Relaxed structures: Im-3m Nb(110) on F-43m AlP(110)

11 cells of Nb(110) on 4 of AlP(110), with [1-13] along [001]; the film is strained by +0.0% and +0.0% in the plane and +0.0% along its normal. The learned potential PET-MAD placed the film on the substrate, for up to three pairs of terminations. DFT then relaxed up to 6 Å on each side of the interface, with the rest of the substrate held and the rest of the film rigid, and the same atoms of each slab alone.

The strained slab of Im-3m Nb(110) alone (Nb55), relaxed in r2SCAN+rVV10:
55
Lattice="0 5.4636 0 -15.4534 0 0 0 0 22.4" pbc="T T F"
Nb -2.729 0.184 6.627
Nb -5.538 0.681 6.627
Nb -8.348 1.178 6.627
Nb -11.158 1.674 6.627
Nb -13.967 2.171 6.627
Nb -1.324 2.668 6.627
Nb -4.133 3.164 6.627
Nb -6.943 3.661 6.627
Nb -9.753 4.158 6.627
Nb -12.562 4.654 6.627
Nb -15.372 5.151 6.627
Nb -10.455 0.185 8.868
Nb -13.265 0.681 8.868
Nb -0.621 1.178 8.868
Nb -3.431 1.675 8.868
Nb -6.241 2.171 8.868
Nb -9.05 2.668 8.868
Nb -11.86 3.165 8.868
Nb -14.67 3.662 8.868
Nb -2.026 4.158 8.868
Nb -4.836 4.655 8.868
Nb -7.646 5.152 8.868
Nb -2.729 0.185 11.198
Nb -5.538 0.682 11.198
Nb -8.348 1.179 11.198
Nb -11.158 1.675 11.198
Nb -13.968 2.172 11.198
Nb -1.324 2.669 11.198
Nb -4.134 3.165 11.198
Nb -6.943 3.662 11.198
Nb -9.753 4.159 11.198
Nb -12.563 4.655 11.198
Nb -15.372 5.152 11.198
Nb -10.454 0.185 13.543
Nb -13.263 0.682 13.543
Nb -0.62 1.179 13.543
Nb -3.429 1.675 13.543
Nb -6.239 2.172 13.543
Nb -9.049 2.669 13.543
Nb -11.858 3.166 13.543
Nb -14.668 3.662 13.543
Nb -2.025 4.159 13.543
Nb -4.834 4.655 13.543
Nb -7.644 5.152 13.543
Nb -2.726 0.183 15.769
Nb -5.535 0.68 15.769
Nb -8.345 1.177 15.769
Nb -11.155 1.673 15.769
Nb -13.964 2.17 15.769
Nb -1.321 2.667 15.769
Nb -4.131 3.163 15.769
Nb -6.94 3.66 15.769
Nb -9.75 4.157 15.769
Nb -12.56 4.653 15.769
Nb -15.369 5.15 15.769
